Relaxed structures from a DFT study of one Ni atom on free-standing pristine graphene, at 4% biaxial tension

They can include metastable forms and reference structures, such as a clean host or a free molecule. Learned potentials proposed many of the starting structures, and made any amorphous part.

A slab (C72Ni, net moment 2 μB), relaxed in r2SCAN+rVV10:
73
Lattice="15.3176 0 0 -7.6588 13.2655 0 0 0 14" pbc="T T F"
C 1.291 0.746 6.275
C 3.837 0.74 6.303
C 6.384 0.737 6.302
C 8.931 0.737 6.299
C 11.478 0.74 6.297
C 14.024 0.747 6.274
C -0.001 1.493 6.274
C 2.571 1.485 6.3
C 5.11 1.476 6.303
C 7.657 1.475 6.301
C 10.205 1.476 6.298
C 12.744 1.485 6.295
C 5.108 2.95 6.303
C 7.657 2.949 6.3
C 10.207 2.95 6.297
C -0.001 2.97 6.298
C 2.559 2.954 6.303
C 12.757 2.954 6.297
C -1.28 3.694 6.298
C 1.277 3.694 6.302
C 3.832 3.689 6.303
C 6.382 3.686 6.301
C 8.932 3.686 6.298
C 11.483 3.689 6.297
C -1.279 5.164 6.299
C 1.277 5.164 6.302
C 3.83 5.162 6.303
C 6.382 5.159 6.3
C 8.933 5.159 6.297
C 11.485 5.161 6.297
C -2.556 5.899 6.298
C -0.002 5.9 6.3
C 2.553 5.899 6.302
C 5.105 5.896 6.302
C 7.657 5.894 6.299
C 10.21 5.896 6.297
C -2.554 7.37 6.299
C -0.001 7.372 6.3
C 2.551 7.37 6.302
C 5.103 7.367 6.301
C 7.658 7.366 6.299
C 10.212 7.367 6.298
C -3.829 8.104 6.299
C -1.277 8.107 6.3
C 1.274 8.107 6.301
C 3.826 8.105 6.301
C 6.379 8.102 6.3
C 8.935 8.102 6.299
C -3.827 9.577 6.3
C -1.276 9.58 6.3
C 1.274 9.58 6.301
C 3.824 9.577 6.301
C 6.379 9.572 6.299
C 8.936 9.572 6.299
C -5.1 10.312 6.3
C -2.551 10.316 6.301
C -0.002 10.317 6.301
C 2.548 10.316 6.3
C 5.098 10.312 6.299
C 7.657 10.296 6.297
C -5.088 11.78 6.299
C -2.549 11.79 6.302
C -0.001 11.791 6.301
C 2.546 11.79 6.3
C 5.085 11.781 6.296
C 7.658 11.773 6.274
C -6.367 12.519 6.275
C -3.822 12.526 6.302
C -1.275 12.529 6.302
C 1.272 12.529 6.3
C 3.819 12.526 6.298
C 6.365 12.52 6.273
Ni 0 0 7.727

A slab (C72Ni, net moment 2 μB), relaxed in r2SCAN+rVV10:
73
Lattice="15.3176 0 0 -7.6588 13.2655 0 0 0 14" pbc="T T F"
C 1.312 0.716 6.297
C 3.851 0.725 6.302
C 6.399 0.726 6.305
C 8.946 0.725 6.305
C 11.485 0.716 6.3
C 14.057 0.709 6.274
C 0.032 1.455 6.273
C 2.578 1.461 6.3
C 5.125 1.464 6.304
C 7.672 1.464 6.306
C 10.219 1.461 6.304
C 12.765 1.455 6.275
C 0.032 2.947 6.274
C 2.578 2.941 6.3
C 5.125 2.938 6.304
C 7.672 2.938 6.306
C 10.219 2.941 6.304
C 12.764 2.947 6.276
C -1.261 3.693 6.275
C 1.312 3.686 6.298
C 3.851 3.676 6.303
C 6.399 3.675 6.305
C 8.946 3.676 6.306
C 11.485 3.686 6.301
C 6.399 5.149 6.306
C -1.26 5.171 6.3
C 1.3 5.155 6.302
C 3.849 5.15 6.304
C 8.949 5.15 6.306
C 11.497 5.155 6.304
C -2.539 5.895 6.304
C 0.018 5.895 6.302
C 2.573 5.89 6.303
C 5.123 5.887 6.305
C 7.674 5.887 6.306
C 10.224 5.89 6.306
C -2.538 7.365 6.305
C 0.018 7.365 6.304
C 2.571 7.362 6.304
C 5.123 7.359 6.305
C 7.675 7.359 6.306
C 10.227 7.362 6.306
C -3.815 8.099 6.306
C -1.26 8.1 6.305
C 1.294 8.099 6.305
C 3.846 8.096 6.305
C 6.398 8.095 6.305
C 8.951 8.096 6.305
C -3.813 9.571 6.305
C -1.26 9.572 6.305
C 1.292 9.571 6.305
C 3.844 9.568 6.304
C 6.399 9.567 6.304
C 8.953 9.568 6.304
C -5.088 10.305 6.304
C -2.536 10.308 6.305
C 0.016 10.308 6.305
C 2.568 10.305 6.305
C 5.121 10.302 6.303
C 7.676 10.302 6.303
C -5.086 11.778 6.302
C -2.535 11.781 6.304
C 0.015 11.781 6.305
C 2.565 11.778 6.304
C 5.12 11.773 6.302
C 7.677 11.773 6.3
C -6.359 12.513 6.3
C -3.81 12.517 6.303
C -1.26 12.518 6.305
C 1.29 12.517 6.305
C 3.838 12.513 6.302
C 6.398 12.496 6.298
Ni -1.258 2.2 7.727

A slab (C72Ni, net moment 2 μB), relaxed in r2SCAN+rVV10:
73
Lattice="15.3176 0 0 -7.6588 13.2655 0 0 0 14" pbc="T T F"
C 1.267 0.703 6.273
C 3.839 0.711 6.297
C 6.378 0.721 6.302
C 8.925 0.721 6.302
C 11.473 0.72 6.301
C 14.012 0.711 6.296
C -0.026 1.45 6.273
C 2.559 1.45 6.274
C 5.105 1.456 6.3
C 7.652 1.459 6.302
C 10.199 1.459 6.301
C 12.746 1.456 6.299
C -0.026 2.942 6.275
C 2.559 2.942 6.276
C 5.105 2.936 6.301
C 7.652 2.933 6.302
C 10.199 2.933 6.302
C 12.746 2.936 6.299
C -1.306 3.681 6.298
C 1.266 3.688 6.276
C 3.839 3.681 6.299
C 6.378 3.671 6.302
C 8.925 3.67 6.302
C 11.473 3.671 6.301
C -1.293 5.15 6.301
C 3.826 5.15 6.302
C 6.376 5.146 6.303
C 8.925 5.144 6.302
C 11.475 5.146 6.302
C 1.267 5.166 6.299
C -2.567 5.885 6.302
C -0.012 5.89 6.301
C 2.545 5.89 6.302
C 5.1 5.885 6.303
C 7.65 5.882 6.302
C 10.2 5.882 6.302
C -2.564 7.357 6.302
C -0.011 7.36 6.303
C 2.545 7.36 6.303
C 5.098 7.357 6.303
C 7.65 7.354 6.302
C 10.201 7.354 6.302
C -3.84 8.091 6.302
C -1.288 8.094 6.302
C 1.266 8.095 6.303
C 3.821 8.094 6.303
C 6.373 8.091 6.302
C 8.925 8.09 6.301
C -3.838 9.563 6.301
C -1.286 9.566 6.302
C 1.267 9.567 6.302
C 3.819 9.566 6.302
C 6.371 9.563 6.301
C 8.925 9.562 6.301
C -5.115 10.297 6.3
C -2.561 10.3 6.301
C -0.01 10.303 6.302
C 2.542 10.303 6.302
C 5.094 10.3 6.301
C 7.647 10.297 6.3
C -5.114 11.767 6.299
C -2.559 11.773 6.301
C -0.009 11.776 6.302
C 2.542 11.776 6.302
C 5.092 11.773 6.301
C 7.647 11.767 6.299
C -6.393 12.491 6.296
C -3.833 12.507 6.299
C -1.284 12.512 6.301
C 1.266 12.513 6.302
C 3.816 12.512 6.301
C 6.365 12.507 6.299
Ni 1.264 2.192 7.727
